Relaxed surfaces of La3BeInS7 (P63)

Miller indices refer to the conventional cell with roughly a = 10.2 Å, c = 6.2 Å. A slab's termination, or an adsorbate's site, needn't be the most stable one. Unless it was free, the lattice is the bulk crystal's, which may come from another functional.

A (10-12) slab (8 Be, 8 In, 24 La and 56 S atoms), relaxed in r2SCAN with the first 40 atoms held:
96
Lattice="10.2015 0 0 0 18.7298 0 0 0 29.2366" pbc="T T F"
S 5.418 10.592 12.186
La 0.569 18.53 12.342
S 4.745 4.615 12.506
Be 5.101 6.717 12.626
In 0 3.695 12.91
In 5.101 13.06 12.91
La 9.633 7.409 12.96
S 0.356 12.091 13.17
La 7.836 15.594 13.375
S 5.101 0.845 13.681
La 1.797 14.665 13.701
S 4.784 15.563 13.731
S 1.65 5.472 13.986
S 8.34 9.631 14.035
S 8.234 4.953 14.168
S 1.505 9.049 14.24
S 8.696 18.051 14.367
La 3.304 2.939 14.531
Be 0 10.526 14.579
S 1.861 17.469 14.572
S 5.101 7.431 14.657
S 7.068 12.866 14.678
La 7.466 2.01 14.858
S 3.451 12.348 14.861
S 0.317 2.257 15.116
La 5.669 10.195 15.273
S 9.845 15.01 15.436
Be 0 17.112 15.556
In 0 4.726 15.84
In 5.101 14.091 15.84
La 4.532 17.804 15.89
S 5.457 3.756 16.101
La 2.735 7.259 16.305
La 6.898 6.33 16.631
S 0 11.24 16.611
S 9.884 7.228 16.661
S 6.751 15.867 16.916
S 3.239 1.297 16.965
S 3.134 15.349 17.098
S 6.606 0.714 17.17
S 2.162 3.383 8.176
S 5.175 17.745 8.177
S 7.957 3.137 8.274
S 5.107 5.619 8.966
S 3.249 10.208 9.048
S 7.028 10.755 8.985
La 3.077 0.789 9.058
In 10.195 2.891 9.134
La 7.406 0.515 9.26
S 0.172 0.33 9.367
La 5.366 8.295 9.617
In 4.977 11.752 9.794
La 4.957 15.902 10.262
S 5.249 1.895 10.396
La 2.83 4.936 10.531
La 7.002 4.399 10.744
S 10.013 5.124 10.771
S 10.105 9.211 10.859
S 3.353 13.379 11.002
S 6.882 13.847 11.162
S 3.277 17.824 11.288
S 6.768 17.592 11.439
S 3.448 7.586 11.544
La 8.277 11.169 11.631
Be 5.088 0.201 11.705
S 6.944 7.186 11.671
La 2.274 10.327 11.789
S 2.023 2.388 11.922
S 0.028 15.78 11.873
S 8.433 2.033 12.035
Be 5.095 2.064 17.126
S 3.619 9.73 17.317
La 8.454 13.394 17.384
S 6.95 9.113 17.597
S 10.116 17.841 17.577
S 1.922 4.591 17.658
S 8.547 4.08 17.82
La 2.438 12.361 17.755
Be 5.075 8.588 18.113
La 0.536 1.886 18.177
S 5.423 12.771 18.156
S 4.7 6.679 18.345
La 9.586 9.559 18.705
In 5.102 15.129 18.763
In 10.188 5.732 18.859
S 0.534 14.085 19.091
La 7.712 17.822 19.317
La 1.74 16.803 19.507
S 8.357 11.77 19.767
Be 0.058 12.318 19.95
S 1.482 10.908 19.984
S 8.729 1.47 20.188
S 4.855 16.928 20.239
S 1.842 0.709 20.37
Be 10.155 0.237 20.868
S 9.689 17.016 21.134

A (10-10) slab (4 Be, 4 In, 12 La and 28 S atoms), relaxed in r2SCAN:
48
Lattice="6.2122 0 0 0 10.2015 0 0 0 33.3096" pbc="T T F"
In 4.669 10.153 8.296
S 3.697 8.021 8.626
S 3.671 1.993 8.807
S 1.602 4.849 8.898
La 0.134 7.082 9.425
S 0.652 10.057 9.412
La 6.209 2.804 10.039
Be 2.511 5.133 10.806
S 4.68 5.155 10.814
La 2.996 9.718 11.284
S 1.795 7.027 11.651
S 1.729 3.621 12.097
S 4.812 1.503 12.384
S 4.821 8.368 12.966
La 6.143 5.636 13.227
S 1.559 0.04 13.707
Be 5.614 0.005 13.676
La 3.09 2.373 14.416
S 3.413 5.417 14.58
S 0.288 3.433 15.361
La 3.065 8.413 15.351
S 4.822 0.349 15.638
S 0.289 7.077 15.882
In 1.794 5.105 16.639
In 4.9 5.096 16.671
S 3.395 3.125 17.428
S 1.715 9.852 17.671
S 3.394 6.769 17.949
La 6.171 1.788 17.958
S 0.307 4.784 18.729
La 6.196 7.829 18.893
Be 2.508 10.196 19.634
S 4.665 10.161 19.603
La 3.037 4.565 20.082
S 1.715 1.833 20.343
S 1.706 8.699 20.925
S 4.835 6.58 21.212
S 4.901 3.175 21.659
La 6.103 0.483 22.025
S 1.574 5.046 22.495
Be 5.617 5.069 22.504
La 3.103 7.398 23.27
S 3.758 0.145 23.898
La 3.24 3.12 23.884
S 4.709 5.352 24.411
S 0.565 8.208 24.502
S 0.591 2.181 24.683
In 1.563 0.048 25.013

A (0001) slab (4 Be, 4 In, 12 La and 28 S atoms), relaxed in r2SCAN with the first 18 atoms held:
48
Lattice="10.2015 0 0 -5.1008 8.8348 0 0 0 29.017" pbc="T T F"
La 6.898 1.251 12.423
La 2.735 2.236 12.423
La 5.669 5.348 12.423
S -0.317 2.088 12.749
S 3.451 7.516 12.749
S -3.134 8.065 12.749
S 0 5.89 14.032
S 4.745 1.001 14.175
S 6.962 3.608 14.175
S 3.596 4.225 14.175
In 0 0 14.251
Be 5.101 2.945 14.985
La -0.569 3.487 15.529
La 2.366 6.599 15.529
La -1.797 7.584 15.529
S 8.234 0.77 15.855
S 1.65 1.319 15.855
S 5.418 6.746 15.855
S 0 5.89 8.187
La -0.231 3.419 9.627
La 2.255 6.925 9.627
La -2.024 7.325 9.627
S 8.181 0.963 9.673
S 1.844 1.268 9.673
S 5.277 6.604 9.673
In 0 0 10.812
S 5.101 2.945 11.072
S 1.645 4.726 11.192
S -1.83 5.047 11.192
S 0.185 7.896 11.192
Be 0 5.89 11.929
S 5.101 2.945 17.138
S 1.494 4.615 17.328
S -1.851 5.233 17.328
S 0.357 7.821 17.328
In 0 0 17.379
Be 0 5.89 17.731
La 6.877 1.284 18.678
La 2.775 2.237 18.678
La 5.651 5.313 18.678
S -0.274 2.115 19.158
S 3.406 7.54 19.158
S -3.132 8.015 19.158
In 0 0 20.328
S 4.706 1.009 20.368
S 6.975 3.571 20.368
S 3.621 4.255 20.368
Be 5.101 2.945 20.684

A (10-11) slab (6 Be, 6 In, 18 La and 42 S atoms), relaxed in r2SCAN with the first 36 atoms held:
72
Lattice="10.2015 0 0 5.1008 10.8002 0 0 0 31.4984" pbc="T T F"
Be 5.101 9.24 12.594
La 9.633 9.996 12.728
S 12.169 4.915 12.902
S 4.745 7.184 13.05
S 3.239 1.627 13.16
S 8.552 4.466 13.218
Be 5.101 2.635 13.441
S 6.606 1.122 13.515
In 10.202 6.409 13.688
La 10.77 2.505 14.198
S 11.852 8.41 14.241
S 5.101 10.479 14.356
S 8.234 7.961 14.557
S 5.101 3.874 15.203
La 3.304 6.121 15.453
La 7.466 5.315 16.02
La 12.937 10.76 15.988
S 10.519 5.623 16.201
In 10.202 8.195 16.229
S 4.784 0.026 16.34
S 8.696 2.594 16.277
S 1.861 2.09 16.632
La 6.898 9.954 16.555
S 5.457 7.332 16.742
Be 10.202 2.013 17.676
La 4.532 2.769 17.81
S 12.169 8.488 17.983
S 14.946 10.757 18.131
S 3.239 5.2 18.242
S 8.552 8.039 18.299
Be 5.101 6.209 18.523
S 6.606 4.695 18.597
In 10.202 9.982 18.769
S 6.751 1.183 19.323
La 10.77 6.079 19.28
S 10.202 3.252 19.438
S 1.814 1.349 8.012
S 8.281 0.692 8.225
In 9.914 2.474 8.361
S 8.368 4.266 9.235
S 12.18 4.87 9.26
S 5.135 7.157 9.292
La 5.375 9.96 9.326
S 4.964 0.327 10.247
La 3.088 2.431 10.434
La 7.348 1.717 10.784
In 10.278 4.631 10.818
La 13.059 6.998 10.94
S 10.408 2.05 11.272
La 6.895 6.362 11.285
S 9.925 7.238 11.283
S 13.642 9.777 11.355
S 5.398 3.796 11.623
S 6.951 9.324 11.598
S 3.098 0.831 19.791
S 5.131 7.419 20.254
La 13.549 9.662 20.372
La 7.747 3.537 20.877
La 7.542 8.809 21.063
In 5.104 1.034 21.306
S 8.697 6.143 21.368
S 10.517 9.38 21.365
La 1.658 2.632 21.6
S 0.482 -0.001 21.95
S 11.994 5.499 21.891
S 4.929 3.237 22.299
Be 10.071 5.149 22.441
La 4.482 6.302 22.692
S 9.587 3.342 23.091
S 13.425 8.68 23.134
Be 5.114 9.281 23.202
S 6.553 7.956 23.602

A (21-30) slab (6 Be, 6 In, 18 La and 42 S atoms), relaxed in r2SCAN:
72
Lattice="6.2122 0 0 0 26.9907 0 0 0 25.6577" pbc="T T F"
In 4.685 0.134 8.145
La 0.071 10.242 8.284
S 1.745 12.488 8.29
S 5.567 2.318 8.363
S 1.926 22.106 8.761
S 5.662 25.146 8.922
S 1.68 5.734 8.98
S 5.053 7.838 9
S 0.409 17.039 9.012
S 2.481 0.228 9.226
La 2.908 3.22 9.236
La 0.081 20.306 9.272
Be 5.992 6.111 9.49
S 3.526 19.098 9.809
Be 2.636 11.627 10.045
S 1.915 9.637 10.12
S 4.818 11.691 10.091
La 0.298 14.09 10.069
La 3.042 24.268 10.077
S 3.629 15.26 10.442
S 4.858 4.822 10.599
S 4.917 22.244 10.729
In 2.011 17.347 10.917
La 3.165 7.107 11.004
In 5.036 17.356 10.972
La 0.095 0.445 11.195
S 1.715 2.826 11.652
S 1.877 12.532 11.807
S 0.464 19.336 11.899
La 3.08 20.695 12.345
S 4.871 25.206 12.35
La 0.117 10.362 12.36
Be 5.74 23.271 12.37
S 0.505 7.319 12.516
S 0.54 15.815 12.483
S 1.649 23.231 12.482
S 3.611 17.744 13.142
S 4.755 1.832 13.176
S 3.646 9.248 13.175
Be 2.634 1.792 13.288
La 6.186 4.368 13.312
La 3.223 14.701 13.297
S 1.765 26.847 13.308
S 3.57 5.727 13.759
S 4.983 12.531 13.851
S 4.821 22.237 14.006
La 3.201 24.618 14.463
In 1.93 7.707 14.686
In 5.117 7.716 14.74
La 0.059 17.956 14.653
S 1.811 2.818 14.929
S 1.752 20.241 15.059
S 0.523 9.803 15.216
S 5.021 15.426 15.538
La 6.148 0.795 15.581
La 3.404 10.973 15.588
S 1.712 13.372 15.567
Be 5.742 13.436 15.612
S 0.42 5.965 15.849
Be 2.886 18.951 16.168
La 3.187 4.757 16.385
La 6.014 21.843 16.421
S 5.587 24.835 16.432
S 3.515 8.023 16.646
S 1.947 17.225 16.658
S 4.786 19.329 16.678
S 2.556 26.908 16.736
S 5.032 2.956 16.897
S 2.461 22.745 17.295
S 4.851 12.575 17.368
La 3.177 14.821 17.374
In 1.579 24.929 17.513

A (21-30) slab with CO added as an adsorbate (6 Be, 1 C, 6 In, 18 La, 1 O and 42 S atoms), relaxed in r2SCAN with the first 36 atoms held:
74
Lattice="6.2122 0 0 0 26.9907 0 0 0 25.6577" pbc="T T F"
In 4.685 0.134 6.895
La 0.071 10.242 7.034
S 1.745 12.488 7.04
S 5.567 2.318 7.113
S 1.926 22.106 7.511
S 1.68 5.734 7.73
S 5.662 25.146 7.672
S 5.053 7.838 7.75
S 0.409 17.039 7.762
S 2.481 0.228 7.976
La 2.908 3.22 7.986
La 0.081 20.306 8.022
Be 5.992 6.111 8.24
S 3.526 19.098 8.559
Be 2.636 11.627 8.795
S 4.818 11.691 8.841
La 0.298 14.09 8.819
La 3.042 24.268 8.827
S 1.915 9.637 8.87
S 3.629 15.26 9.192
S 4.858 4.822 9.349
S 4.917 22.244 9.479
In 2.011 17.347 9.667
In 5.036 17.356 9.722
La 3.165 7.107 9.754
La 0.095 0.445 9.945
S 1.715 2.826 10.402
S 1.877 12.532 10.557
S 0.464 19.336 10.649
La 0.117 10.362 11.11
La 3.08 20.695 11.095
Be 5.74 23.271 11.12
S 4.871 25.206 11.1
S 0.54 15.815 11.233
S 1.649 23.231 11.232
S 0.505 7.319 11.266
S 4.755 1.832 11.926
S 3.643 9.247 11.921
S 3.616 17.743 11.893
Be 2.634 1.793 12.04
La 6.187 4.368 12.062
La 3.213 14.71 12.069
S 1.765 26.849 12.059
S 3.568 5.726 12.509
S 4.973 12.534 12.585
S 4.82 22.239 12.756
La 3.2 24.621 13.211
In 1.924 7.7 13.434
La 0.064 17.96 13.397
In 5.112 7.716 13.493
S 1.812 2.82 13.68
S 1.758 20.251 13.804
S 0.516 9.799 13.963
La 6.149 0.796 14.333
La 3.378 10.973 14.315
S 1.711 13.357 14.313
Be 5.754 13.42 14.333
S 5.051 15.418 14.319
S 0.413 5.962 14.6
Be 2.905 18.954 14.89
La 3.189 4.757 15.138
La 6.02 21.848 15.169
S 5.593 24.838 15.175
S 1.98 17.214 15.345
S 3.507 8.026 15.393
S 4.797 19.332 15.427
S 2.559 26.913 15.488
S 5.032 2.954 15.652
S 4.864 12.536 16.097
S 2.464 22.748 16.053
La 3.176 14.827 16.172
In 1.584 24.932 16.263
C 5.738 14.927 17.374
O 0.64 14.848 17.598

A (21-30) slab with CO added as an adsorbate (6 Be, 1 C, 6 In, 18 La, 1 O and 42 S atoms), relaxed in r2SCAN with the first 36 atoms held:
74
Lattice="6.2122 0 0 0 26.9907 0 0 0 25.6577" pbc="T T F"
In 4.685 0.134 6.895
La 0.071 10.242 7.034
S 1.745 12.488 7.04
S 5.567 2.318 7.113
S 1.926 22.106 7.511
S 1.68 5.734 7.73
S 5.662 25.146 7.672
S 5.053 7.838 7.75
S 0.409 17.039 7.762
S 2.481 0.228 7.976
La 2.908 3.22 7.986
La 0.081 20.306 8.022
Be 5.992 6.111 8.24
S 3.526 19.098 8.559
Be 2.636 11.627 8.795
S 4.818 11.691 8.841
La 0.298 14.09 8.819
La 3.042 24.268 8.827
S 1.915 9.637 8.87
S 3.629 15.26 9.192
S 4.858 4.822 9.349
S 4.917 22.244 9.479
In 2.011 17.347 9.667
In 5.036 17.356 9.722
La 3.165 7.107 9.754
La 0.095 0.445 9.945
S 1.715 2.826 10.402
S 1.877 12.532 10.557
S 0.464 19.336 10.649
La 0.117 10.362 11.11
La 3.08 20.695 11.095
Be 5.74 23.271 11.12
S 4.871 25.206 11.1
S 0.54 15.815 11.233
S 1.649 23.231 11.232
S 0.505 7.319 11.266
S 4.756 1.833 11.928
S 3.646 9.248 11.925
S 3.608 17.749 11.893
Be 2.635 1.794 12.04
La 6.19 4.371 12.063
La 3.22 14.702 12.059
S 1.766 26.849 12.058
S 3.57 5.726 12.508
S 4.985 12.532 12.596
S 4.819 22.237 12.758
La 3.201 24.623 13.211
In 1.93 7.707 13.435
La 0.051 17.956 13.393
In 5.117 7.719 13.492
S 1.812 2.82 13.682
S 1.75 20.244 13.815
S 0.523 9.803 13.965
La 6.149 0.799 14.335
La 3.399 10.981 14.336
S 1.72 13.386 14.342
S 5.033 15.431 14.269
Be 5.754 13.438 14.354
S 0.418 5.964 14.599
Be 2.887 18.961 14.922
La 3.194 4.762 15.137
La 6.008 21.844 15.177
S 5.587 24.833 15.179
S 3.514 8.022 15.396
S 1.948 17.221 15.393
S 4.787 19.32 15.439
S 2.557 26.904 15.486
S 5.031 2.953 15.656
S 4.868 12.56 16.108
S 2.453 22.738 16.068
La 3.217 14.821 16.164
In 1.579 24.925 16.264
C 0.596 15.453 17.483
O 5.77 15.802 17.764

A (21-30) slab (6 Be, 6 In, 18 La and 42 S atoms), relaxed in HSE06+D4 with the first 36 atoms held:
72
Lattice="6.2122 0 0 0 26.9907 0 0 0 25.6577" pbc="T T F"
In 4.685 0.134 6.895
La 0.071 10.242 7.034
S 1.745 12.488 7.04
S 5.567 2.318 7.113
S 1.926 22.106 7.511
S 1.68 5.734 7.73
S 5.662 25.146 7.672
S 5.053 7.838 7.75
S 0.409 17.039 7.762
S 2.481 0.228 7.976
La 2.908 3.22 7.986
La 0.081 20.306 8.022
Be 5.992 6.111 8.24
S 3.526 19.098 8.559
Be 2.636 11.627 8.795
S 4.818 11.691 8.841
La 0.298 14.09 8.819
La 3.042 24.268 8.827
S 1.915 9.637 8.87
S 3.629 15.26 9.192
S 4.858 4.822 9.349
S 4.917 22.244 9.479
In 2.011 17.347 9.667
In 5.036 17.356 9.722
La 3.165 7.107 9.754
La 0.095 0.445 9.945
S 1.715 2.826 10.402
S 1.877 12.532 10.557
S 0.464 19.336 10.649
La 0.117 10.362 11.11
La 3.08 20.695 11.095
Be 5.74 23.271 11.12
S 4.871 25.206 11.1
S 0.54 15.815 11.233
S 1.649 23.231 11.232
S 0.505 7.319 11.266
S 4.744 1.803 11.837
S 3.664 9.256 11.852
S 3.614 17.748 11.863
Be 2.64 1.779 11.982
La 3.206 14.716 12.008
S 1.782 26.834 12.005
La 6.14 4.328 12.077
S 3.57 5.748 12.445
S 4.977 12.545 12.507
S 4.812 22.24 12.714
La 3.199 24.611 13.173
La 0.061 17.944 13.328
In 1.933 7.745 13.385
In 5.124 7.721 13.401
S 1.827 2.794 13.611
S 1.755 20.222 13.744
S 0.54 9.83 13.913
La 6.166 0.764 14.192
La 3.388 10.989 14.216
S 1.705 13.365 14.222
S 5.033 15.412 14.202
Be 5.737 13.428 14.256
S 0.449 6.013 14.532
Be 2.91 18.918 14.792
La 3.121 4.789 15.015
La 6.034 21.827 15.073
S 5.558 24.833 15.117
S 1.994 17.175 15.239
S 5.056 3.049 15.267
S 3.544 8.056 15.295
S 4.794 19.33 15.32
S 2.543 26.899 15.392
S 2.452 22.774 15.892
S 4.851 12.558 15.993
La 3.183 14.789 16.009
In 1.543 24.935 16.154

A (21-30) slab with CO added as an adsorbate (6 Be, 1 C, 6 In, 18 La, 1 O and 42 S atoms), relaxed in HSE06+D4 with the first 36 atoms held:
74
Lattice="6.2122 0 0 0 26.9907 0 0 0 25.6577" pbc="T T F"
In 4.685 0.134 6.895
La 0.071 10.242 7.034
S 1.745 12.488 7.04
S 5.567 2.318 7.113
S 1.926 22.106 7.511
S 1.68 5.734 7.73
S 5.662 25.146 7.672
S 5.053 7.838 7.75
S 0.409 17.039 7.762
S 2.481 0.228 7.976
La 2.908 3.22 7.986
La 0.081 20.306 8.022
Be 5.992 6.111 8.24
S 3.526 19.098 8.559
Be 2.636 11.627 8.795
S 4.818 11.691 8.841
La 0.298 14.09 8.819
La 3.042 24.268 8.827
S 1.915 9.637 8.87
S 3.629 15.26 9.192
S 4.858 4.822 9.349
S 4.917 22.244 9.479
In 2.011 17.347 9.667
In 5.036 17.356 9.722
La 3.165 7.107 9.754
La 0.095 0.445 9.945
S 1.715 2.826 10.402
S 1.877 12.532 10.557
S 0.464 19.336 10.649
La 0.117 10.362 11.11
La 3.08 20.695 11.095
Be 5.74 23.271 11.12
S 4.871 25.206 11.1
S 0.54 15.815 11.233
S 1.649 23.231 11.232
S 0.505 7.319 11.266
S 4.745 1.81 11.851
S 3.661 9.248 11.859
S 3.621 17.746 11.863
Be 2.639 1.78 11.988
La 3.201 14.717 12.023
S 1.782 26.837 12.008
La 6.147 4.336 12.064
S 3.572 5.743 12.445
S 4.966 12.543 12.496
S 4.811 22.239 12.716
La 3.198 24.614 13.173
La 0.063 17.954 13.321
In 1.934 7.728 13.382
In 5.126 7.723 13.418
S 1.82 2.801 13.615
S 1.759 20.233 13.74
S 0.533 9.814 13.915
La 6.165 0.771 14.205
La 3.366 10.99 14.207
S 1.698 13.35 14.223
Be 5.749 13.409 14.239
S 5.064 15.406 14.225
S 0.442 5.994 14.532
Be 2.923 18.923 14.772
La 3.138 4.782 15.023
La 6.036 21.833 15.075
S 5.565 24.833 15.116
S 2.011 17.175 15.19
S 5.055 3.03 15.335
S 3.533 8.046 15.301
S 4.799 19.328 15.325
S 2.546 26.898 15.388
S 2.456 22.773 15.898
S 4.858 12.528 15.981
La 3.186 14.8 16.04
In 1.55 24.935 16.159
C 5.746 14.995 17.303
O 0.637 14.904 17.528

A (21-30) slab with CO added as an adsorbate (6 Be, 1 C, 6 In, 18 La, 1 O and 42 S atoms), relaxed in HSE06+D4 with the first 36 atoms held:
74
Lattice="6.2122 0 0 0 26.9907 0 0 0 25.6577" pbc="T T F"
In 4.685 0.134 6.895
La 0.071 10.242 7.034
S 1.745 12.488 7.04
S 5.567 2.318 7.113
S 1.926 22.106 7.511
S 1.68 5.734 7.73
S 5.662 25.146 7.672
S 5.053 7.838 7.75
S 0.409 17.039 7.762
S 2.481 0.228 7.976
La 2.908 3.22 7.986
La 0.081 20.306 8.022
Be 5.992 6.111 8.24
S 3.526 19.098 8.559
Be 2.636 11.627 8.795
S 4.818 11.691 8.841
La 0.298 14.09 8.819
La 3.042 24.268 8.827
S 1.915 9.637 8.87
S 3.629 15.26 9.192
S 4.858 4.822 9.349
S 4.917 22.244 9.479
In 2.011 17.347 9.667
In 5.036 17.356 9.722
La 3.165 7.107 9.754
La 0.095 0.445 9.945
S 1.715 2.826 10.402
S 1.877 12.532 10.557
S 0.464 19.336 10.649
La 0.117 10.362 11.11
La 3.08 20.695 11.095
Be 5.74 23.271 11.12
S 4.871 25.206 11.1
S 0.54 15.815 11.233
S 1.649 23.231 11.232
S 0.505 7.319 11.266
S 4.746 1.814 11.854
S 3.662 9.248 11.862
S 3.613 17.751 11.863
Be 2.64 1.782 11.99
La 3.205 14.713 12.014
S 1.781 26.84 12.007
La 6.152 4.341 12.059
S 3.572 5.739 12.445
S 4.97 12.538 12.505
S 4.81 22.239 12.716
La 3.197 24.617 13.172
La 0.053 17.947 13.32
In 1.937 7.728 13.383
In 5.127 7.718 13.417
S 1.817 2.802 13.617
S 1.753 20.227 13.745
S 0.539 9.815 13.915
La 6.161 0.775 14.209
La 3.378 10.992 14.22
S 1.701 13.37 14.24
Be 5.739 13.427 14.249
S 5.039 15.413 14.184
S 0.442 5.991 14.531
Be 2.91 18.928 14.796
La 3.145 4.779 15.024
La 6.029 21.83 15.077
S 5.559 24.83 15.118
S 1.987 17.182 15.233
S 3.536 8.044 15.302
S 4.793 19.321 15.332
S 5.048 3.016 15.364
S 2.543 26.891 15.384
S 2.447 22.766 15.907
S 4.859 12.549 15.989
La 3.204 14.787 16.035
In 1.545 24.93 16.156
C 0.558 15.421 17.374
O 5.743 15.785 17.649
